Relaxed structures from a DFT study of Al(CH3CH(CH2)CH3)2(CH2CHCH2) adsorbed on Al/Co-terminated CoAl(110)

They can include metastable forms and reference structures, such as a clean host or a free molecule. Learned potentials proposed many of the starting structures, and made any amorphous part.

A slab (Al57C11Co56H23), relaxed in rev-vdW-DF2 with the first 56 atoms held:
147
Lattice="13.9062 0 0 -4.6354 11.472 0 0 0 25" pbc="T T F"
Al 0 0 6
Al 6.953 0 6
Co 4.635 0.819 6
Co 11.589 0.819 6
Al 2.318 1.639 6
Al 9.271 1.639 6
Co 0 2.458 6
Co 6.953 2.458 6
Al 4.635 3.278 6
Al 11.589 3.278 6
Co 2.318 4.097 6
Co 9.271 4.097 6
Al 0 4.917 6
Al 6.953 4.917 6
Co -2.318 5.736 6
Co 4.635 5.736 6
Al 2.318 6.555 6
Al 9.271 6.555 6
Co 0 7.375 6
Co 6.953 7.375 6
Al -2.318 8.194 6
Al 4.635 8.194 6
Co 2.318 9.014 6
Co 9.271 9.014 6
Al 0 9.833 6
Al 6.953 9.833 6
Co -2.318 10.653 6
Co 4.635 10.653 6
Al 3.477 0 8.007
Al 10.43 0 8.007
Co 1.159 0.819 8.007
Co 8.112 0.819 8.007
Al 5.794 1.639 8.007
Al 12.747 1.639 8.007
Co 3.477 2.458 8.007
Co 10.43 2.458 8.007
Al 1.159 3.278 8.007
Al 8.112 3.278 8.007
Co -1.159 4.097 8.007
Co 5.794 4.097 8.007
Al 3.477 4.917 8.007
Al 10.43 4.917 8.007
Co 1.159 5.736 8.007
Co 8.112 5.736 8.007
Al -1.159 6.555 8.007
Al 5.794 6.555 8.007
Co 3.477 7.375 8.007
Co 10.43 7.375 8.007
Al 1.159 8.194 8.007
Al 8.112 8.194 8.007
Co -1.159 9.014 8.007
Co 5.794 9.014 8.007
Al -3.477 9.833 8.007
Al 3.477 9.833 8.007
Co 1.159 10.653 8.007
Co 8.112 10.653 8.007
Al 13.903 0.001 10.01
Co 4.639 0.809 9.982
Co 11.586 0.816 9.999
Al 2.309 1.647 10.003
Al 9.279 1.642 10.002
Co -0.006 2.459 9.992
Co 6.952 2.455 9.988
Al 4.638 3.285 10.013
Al 11.588 3.274 10.018
Co 2.32 4.098 9.987
Co 9.276 4.099 9.987
Al 0.001 4.909 10.004
Al 6.957 4.917 10.022
Co 4.645 5.733 10.002
Co 11.586 5.735 9.985
Al 2.324 6.551 10.012
Al 9.273 6.558 10.012
Co -0.008 7.391 10.002
Co 6.958 7.373 9.991
Al -2.314 8.194 10.036
Al 4.636 8.197 10.011
Co 2.306 9.03 10.004
Co 9.277 9.013 9.995
Al 6.952 9.832 10.017
Co -2.31 10.635 10.003
Co 4.625 10.659 9.997
Al 2.304 11.461 10.048
Al -0.002 9.835 10.069
Co 1.148 0.824 11.928
Co 10.427 2.443 11.943
Co 3.474 2.474 11.919
Co -1.149 4.082 11.936
Co 1.154 5.707 11.925
Co 8.131 5.742 11.937
Co 3.489 7.386 11.938
Co 10.421 7.358 11.941
Co 5.789 9.01 11.933
Co 8.117 10.655 11.94
Al 3.441 0.067 12.035
Co 8.121 0.843 11.96
Al 5.784 1.629 12.045
Co 5.799 4.099 11.974
Al 12.745 1.633 12.138
Al 1.163 3.266 12.139
Al 8.128 3.268 12.075
Al 3.468 4.93 12.123
Al 10.441 4.903 12.122
Al -1.151 6.51 12.06
Al 5.803 6.564 12.122
Al 1.186 8.128 12.057
Al 8.108 8.202 12.132
Co -1.164 8.995 12.114
Al 3.476 9.847 12.117
Al -3.475 9.852 12.107
Co 1.093 10.618 12.147
Al 5.783 11.464 12.136
H 6.129 3.705 13.889
C -0.319 9.117 14.037
C -1.75 9.088 14.093
C 0.464 10.365 14.098
Al 7.53 0.744 14.227
H 0.21 8.206 14.358
H -2.225 8.176 14.466
H -2.25 10 14.451
H 5.769 10.956 14.548
H -0.138 11.204 14.481
H 1.363 10.248 14.726
C 6.241 3.505 15.019
H 8.421 3.726 14.969
H 5.248 1.595 15.111
H 3.59 9.871 15.132
C 6.274 1.992 15.23
H 7.541 5.253 15.214
H 4.089 3.729 15.281
H 9.984 1.788 15.363
C 7.539 4.177 15.454
H 5.003 5.252 15.466
C 3.81 10.91 15.451
C 5.331 11.08 15.567
C 5.024 4.168 15.664
H 5.736 8.99 16.037
C 10.343 1.006 16.056
H 11.434 1.126 16.141
H 6.535 1.803 16.292
C 5.973 9.991 16.431
H 7.67 4.066 16.544
H 7.069 10.097 16.459
H 3.358 11.023 16.457
H 5.048 4.019 16.756
H 9.9 1.205 17.047
H 5.597 10.045 17.466

A slab (Al57C11Co56H23), relaxed in rev-vdW-DF2 with the first 56 atoms held:
147
Lattice="13.9062 0 0 -4.6354 11.472 0 0 0 25" pbc="T T F"
Al 0 0 6
Al 6.953 0 6
Co 4.635 0.819 6
Co 11.589 0.819 6
Al 2.318 1.639 6
Al 9.271 1.639 6
Co 0 2.458 6
Co 6.953 2.458 6
Al 4.635 3.278 6
Al 11.589 3.278 6
Co 2.318 4.097 6
Co 9.271 4.097 6
Al 0 4.917 6
Al 6.953 4.917 6
Co -2.318 5.736 6
Co 4.635 5.736 6
Al 2.318 6.555 6
Al 9.271 6.555 6
Co 0 7.375 6
Co 6.953 7.375 6
Al -2.318 8.194 6
Al 4.635 8.194 6
Co 2.318 9.014 6
Co 9.271 9.014 6
Al 0 9.833 6
Al 6.953 9.833 6
Co -2.318 10.653 6
Co 4.635 10.653 6
Al 3.477 0 8.007
Al 10.43 0 8.007
Co 1.159 0.819 8.007
Co 8.112 0.819 8.007
Al 5.794 1.639 8.007
Al 12.747 1.639 8.007
Co 3.477 2.458 8.007
Co 10.43 2.458 8.007
Al 1.159 3.278 8.007
Al 8.112 3.278 8.007
Co -1.159 4.097 8.007
Co 5.794 4.097 8.007
Al 3.477 4.917 8.007
Al 10.43 4.917 8.007
Co 1.159 5.736 8.007
Co 8.112 5.736 8.007
Al -1.159 6.555 8.007
Al 5.794 6.555 8.007
Co 3.477 7.375 8.007
Co 10.43 7.375 8.007
Al 1.159 8.194 8.007
Al 8.112 8.194 8.007
Co -1.159 9.014 8.007
Co 5.794 9.014 8.007
Al -3.477 9.833 8.007
Al 3.477 9.833 8.007
Co 1.159 10.653 8.007
Co 8.112 10.653 8.007
Al 0.002 0.007 10.004
Al 6.945 0.006 10.007
Co 4.628 0.826 9.992
Co 11.59 0.81 9.994
Al 2.317 1.646 10.02
Al 9.272 1.639 10.012
Co 0.002 2.461 9.995
Co 6.956 2.454 9.991
Al 4.637 3.277 10.009
Al 11.591 3.275 10.019
Co 2.318 4.107 9.996
Co 9.278 4.094 9.991
Al 0 4.917 10.017
Al 6.958 4.903 10.002
Co -2.317 5.742 10.001
Co 4.622 5.752 10.002
Al 2.32 6.563 10.035
Al 9.279 6.551 10.014
Co -0.001 7.375 9.985
Co 6.944 7.383 9.988
Al -2.321 8.197 10.017
Co 2.331 9.001 9.999
Co 9.265 9.012 9.989
Al -0.005 9.84 10.002
Al 6.938 9.822 10.042
Co 4.645 10.632 10.003
Co -2.32 10.658 9.989
Al 4.641 8.195 10.073
Co 1.147 0.823 11.939
Co 8.114 0.819 11.929
Co 3.482 2.476 11.942
Co 10.433 2.453 11.946
Co -1.153 4.095 11.946
Co 5.797 4.082 11.93
Co 1.147 5.74 11.941
Co 8.122 5.715 11.918
Co -1.169 9.04 11.93
Co 1.13 10.664 11.925
Al 5.842 6.498 12.033
Co 10.437 7.38 11.97
Al 8.115 8.167 12.04
Co 8.112 10.642 11.953
Al 3.468 0.02 12.133
Al 5.796 1.636 12.137
Al 12.75 1.629 12.126
Al 1.164 3.279 12.133
Al 8.111 3.272 12.134
Al 3.498 4.919 12.108
Al 10.436 4.906 12.127
Al -1.157 6.56 12.123
Co 3.464 7.386 12.113
Al 1.116 8.223 12.06
Al -3.491 9.859 12.087
Al 3.418 9.873 12.055
Al 5.792 11.468 12.081
Co 5.768 8.986 12.19
H 10.153 7.877 13.913
C 3.861 8.186 14.017
C 3.341 6.85 14.094
C 5.307 8.478 14.149
Al 7.47 9.892 14.149
H 10.826 1.394 14.333
H 3.184 8.996 14.333
H 4.021 6.076 14.475
H 2.317 6.724 14.458
H 5.848 7.59 14.511
H 7.85 7.339 14.77
H 5.445 9.29 14.896
H 4.374 11.27 14.909
C 9.863 8.034 15.015
H -3.489 10.155 14.978
C 8.356 8.279 15.064
H 9.722 5.879 15.312
C 10.777 1.006 15.383
H -2.152 9.06 15.408
H 8.635 1.416 15.52
C -3.235 9.226 15.518
C 7.124 11.311 15.532
H 12.789 0.239 15.646
C 9.333 0.571 15.628
H -2.554 6.544 15.61
C 10.273 6.741 15.721
H 12.161 2.556 16.053
H 10.446 3.034 16.134
H 8.074 8.442 16.127
C 11.145 2.194 16.278
H 6.914 10.78 16.482
H 9.219 0.159 16.645
H -3.451 9.399 16.586
H 10.045 6.808 16.798
H 11.118 1.903 17.341

A slab (Al57C11Co56H23), relaxed in rev-vdW-DF2 with the first 56 atoms held:
147
Lattice="13.9062 0 0 -4.6354 11.472 0 0 0 25" pbc="T T F"
Al 0 0 6
Al 6.953 0 6
Co 4.635 0.819 6
Co 11.589 0.819 6
Al 2.318 1.639 6
Al 9.271 1.639 6
Co 0 2.458 6
Co 6.953 2.458 6
Al 4.635 3.278 6
Al 11.589 3.278 6
Co 2.318 4.097 6
Co 9.271 4.097 6
Al 0 4.917 6
Al 6.953 4.917 6
Co -2.318 5.736 6
Co 4.635 5.736 6
Al 2.318 6.555 6
Al 9.271 6.555 6
Co 0 7.375 6
Co 6.953 7.375 6
Al -2.318 8.194 6
Al 4.635 8.194 6
Co 2.318 9.014 6
Co 9.271 9.014 6
Al 0 9.833 6
Al 6.953 9.833 6
Co -2.318 10.653 6
Co 4.635 10.653 6
Al 3.477 0 8.007
Al 10.43 0 8.007
Co 1.159 0.819 8.007
Co 8.112 0.819 8.007
Al 5.794 1.639 8.007
Al 12.747 1.639 8.007
Co 3.477 2.458 8.007
Co 10.43 2.458 8.007
Al 1.159 3.278 8.007
Al 8.112 3.278 8.007
Co -1.159 4.097 8.007
Co 5.794 4.097 8.007
Al 3.477 4.917 8.007
Al 10.43 4.917 8.007
Co 1.159 5.736 8.007
Co 8.112 5.736 8.007
Al -1.159 6.555 8.007
Al 5.794 6.555 8.007
Co 3.477 7.375 8.007
Co 10.43 7.375 8.007
Al 1.159 8.194 8.007
Al 8.112 8.194 8.007
Co -1.159 9.014 8.007
Co 5.794 9.014 8.007
Al -3.477 9.833 8.007
Al 3.477 9.833 8.007
Co 1.159 10.653 8.007
Co 8.112 10.653 8.007
Al 0.003 0.006 10.004
Al 6.946 0.006 10.008
Co 4.628 0.826 9.992
Co 11.59 0.809 9.995
Al 2.317 1.646 10.02
Al 9.273 1.639 10.012
Co 0.002 2.461 9.995
Co 6.956 2.454 9.991
Al 4.637 3.277 10.01
Al 11.592 3.275 10.018
Co 2.319 4.107 9.996
Co 9.278 4.093 9.991
Al 0.001 4.917 10.017
Al 6.958 4.903 10.002
Co -2.317 5.742 10.001
Co 4.623 5.752 10.002
Al 2.321 6.563 10.036
Al 9.279 6.551 10.013
Co 0 7.375 9.985
Co 6.944 7.383 9.988
Al -2.32 8.197 10.017
Co 2.331 9.001 9.999
Co 9.266 9.012 9.989
Al -0.005 9.84 10.003
Al 6.939 9.822 10.042
Co 4.646 10.632 10.004
Co -2.319 10.657 9.989
Al 4.641 8.195 10.074
Co 1.148 0.823 11.939
Co 8.115 0.819 11.93
Co 3.483 2.475 11.942
Co 10.434 2.453 11.945
Co -1.152 4.094 11.945
Co 5.797 4.082 11.93
Co 1.148 5.74 11.941
Co 8.121 5.713 11.917
Co -1.168 9.039 11.929
Co 1.13 10.663 11.925
Al 5.842 6.498 12.033
Co 10.438 7.379 11.97
Al 8.116 8.165 12.038
Co 8.114 10.642 11.953
Al 3.469 0.02 12.133
Al 5.797 1.635 12.137
Al 12.751 1.628 12.125
Al 1.164 3.279 12.133
Al 8.112 3.271 12.135
Al 3.498 4.919 12.108
Al 10.437 4.905 12.124
Al -1.156 6.559 12.122
Co 3.466 7.387 12.115
Al 1.117 8.222 12.06
Al -3.491 9.858 12.087
Al 3.419 9.874 12.055
Al 5.793 11.469 12.084
Co 5.77 8.986 12.19
H 10.162 7.84 13.894
C 3.865 8.201 14.018
C 3.347 6.865 14.1
C 5.31 8.498 14.153
Al 7.499 9.884 14.15
H 3.186 9.011 14.331
H 10.93 1.401 14.352
H 4.029 6.093 14.482
H 2.323 6.738 14.464
H 5.852 7.615 14.524
H 7.853 7.317 14.745
H 5.445 9.32 14.889
H 4.435 11.334 14.945
C 9.873 7.99 14.998
C 8.368 8.25 15.048
H -3.457 10.105 14.978
H 9.709 5.834 15.276
C 10.877 1.018 15.402
H -2.132 8.992 15.396
H 8.75 1.495 15.549
C -3.213 9.169 15.509
C 7.187 11.292 15.548
H -2.561 6.48 15.582
H 12.863 0.188 15.672
C 9.422 0.628 15.658
C 10.268 6.686 15.693
H 12.315 2.524 16.058
H 8.087 8.406 16.111
H 10.617 3.056 16.153
C 11.291 2.195 16.293
H 6.956 10.759 16.492
H -3.425 9.336 16.579
H 9.301 0.226 16.678
H 10.04 6.747 16.77
H 11.263 1.906 17.357

A slab (Al57C11Co56H23), relaxed in rev-vdW-DF2 with the first 56 atoms held:
147
Lattice="13.9062 0 0 -4.6354 11.472 0 0 0 25" pbc="T T F"
Al 0 0 6
Al 6.953 0 6
Co 4.635 0.819 6
Co 11.589 0.819 6
Al 2.318 1.639 6
Al 9.271 1.639 6
Co 0 2.458 6
Co 6.953 2.458 6
Al 4.635 3.278 6
Al 11.589 3.278 6
Co 2.318 4.097 6
Co 9.271 4.097 6
Al 0 4.917 6
Al 6.953 4.917 6
Co -2.318 5.736 6
Co 4.635 5.736 6
Al 2.318 6.555 6
Al 9.271 6.555 6
Co 0 7.375 6
Co 6.953 7.375 6
Al -2.318 8.194 6
Al 4.635 8.194 6
Co 2.318 9.014 6
Co 9.271 9.014 6
Al 0 9.833 6
Al 6.953 9.833 6
Co -2.318 10.653 6
Co 4.635 10.653 6
Al 3.477 0 8.007
Al 10.43 0 8.007
Co 1.159 0.819 8.007
Co 8.112 0.819 8.007
Al 5.794 1.639 8.007
Al 12.747 1.639 8.007
Co 3.477 2.458 8.007
Co 10.43 2.458 8.007
Al 1.159 3.278 8.007
Al 8.112 3.278 8.007
Co -1.159 4.097 8.007
Co 5.794 4.097 8.007
Al 3.477 4.917 8.007
Al 10.43 4.917 8.007
Co 1.159 5.736 8.007
Co 8.112 5.736 8.007
Al -1.159 6.555 8.007
Al 5.794 6.555 8.007
Co 3.477 7.375 8.007
Co 10.43 7.375 8.007
Al 1.159 8.194 8.007
Al 8.112 8.194 8.007
Co -1.159 9.014 8.007
Co 5.794 9.014 8.007
Al -3.477 9.833 8.007
Al 3.477 9.833 8.007
Co 1.159 10.653 8.007
Co 8.112 10.653 8.007
Al 6.956 0 10.014
Co 4.629 0.818 9.994
Co 11.597 0.802 10.001
Al 2.309 1.633 10.046
Al 9.267 1.639 10.009
Co 0.012 2.45 9.995
Co 6.95 2.454 9.996
Al 4.635 3.275 10.01
Al 11.58 3.287 10.007
Co 2.32 4.094 9.986
Co 9.263 4.097 9.993
Al 0.001 4.926 10.005
Al 6.948 4.912 10.018
Co -2.317 5.735 9.989
Co 4.635 5.733 9.993
Al 9.271 6.549 10.006
Al 2.322 6.558 10.012
Co 0.003 7.379 9.989
Co 6.95 7.374 9.987
Al -2.314 8.188 10.007
Al 4.636 8.193 10.016
Co 2.323 9.014 9.991
Co 9.264 9.033 10.002
Al 0.003 9.832 10.009
Al 6.96 9.833 10.036
Co 4.644 10.65 9.996
Co -2.33 10.672 10.006
Al 0.004 0.007 10.073
Co 8.12 0.818 11.942
Co 10.412 2.46 11.927
Co -1.152 4.12 11.925
Co 5.776 4.079 11.94
Co 8.116 5.72 11.935
Co 1.162 5.754 11.929
Co 10.429 7.349 11.924
Co 3.479 7.372 11.942
Co -1.156 9.011 11.928
Co 5.792 8.996 11.939
Co 1.167 10.649 11.929
Al 12.71 1.707 12.021
Co 3.472 2.452 11.965
Al 10.434 0.016 12.108
Al 5.791 1.632 12.134
Al 1.162 3.309 12.065
Al 8.102 3.271 12.136
Al 3.472 4.909 12.139
Al 10.432 4.906 12.137
Al 5.792 6.537 12.127
Al -1.162 6.566 12.125
Al 8.122 8.148 12.06
Al 1.163 8.201 12.126
Al -3.453 9.772 12.061
Al 3.479 9.833 12.132
Co 8.118 10.644 12.113
Al -1.149 11.454 12.093
Co 1.13 0.821 12.185
C 8.996 10.766 14.011
C 0.493 0.558 14.134
C 7.564 10.728 14.094
Al 2.595 1.828 14.2
H 9.533 9.862 14.34
H 11.7 0.161 14.467
H -0.157 1.376 14.483
H -0.027 3.627 14.471
H 7.101 9.809 14.466
H 4.858 0.857 14.848
H 0.97 5.863 14.758
H -0.907 10.992 14.797
H 1.268 0.39 14.918
H 2.624 4.153 15.119
C 3.841 0.56 15.175
C 1.943 3.322 15.39
C 0.492 3.846 15.437
C 0.449 5.368 15.597
H -0.587 5.745 15.621
H 2.25 3.028 16.412
H -0.286 2.077 16.49
C -0.321 3.176 16.549
H -1.378 3.483 16.508
H 0.952 5.673 16.53
C 3.82 0.522 16.716
H 5.96 0.108 16.881
H 0.296 10.13 16.901
H -2.323 10.43 16.857
H 1.646 0.606 17.015
H 3.935 1.557 17.091
C 0.369 11.175 17.245
C -2.13 11.437 17.266
H 0.078 3.464 17.535
H 0.395 11.169 18.347
H -2.098 11.349 18.362
